Relaxed structures from a DFT study of the gas-phase protolysis CuCl + HCOOH → Cu(HCOO) + HCl

They can include metastable forms and fragments. Learned potentials proposed many of the starting structures.

A free molecule (1 C, 1 Cu, 1 H and 2 O atoms, singlet), relaxed in ωB97X-D3(BJ):
5
pbc="F F F"
Cu 1.489 0.148 1.13
O 0.039 -1.085 0.266
C -0.39 -0.039 -0.296
H -1.273 -0.122 -0.964
O 0.136 1.098 -0.135

The reactants' complex (1 C, 1 Cl, 1 Cu, 2 H and 2 O atoms, singlet), relaxed in ωB97X-D3(BJ):
7
pbc="F F F"
Cu 1.499 0.041 -0.691
Cl 1.994 0.099 -2.711
O 0.608 -0.014 1.029
C -0.614 -0.036 1.078
H -1.155 -0.068 2.038
O -1.425 -0.026 0.046
H -0.908 0.004 -0.79
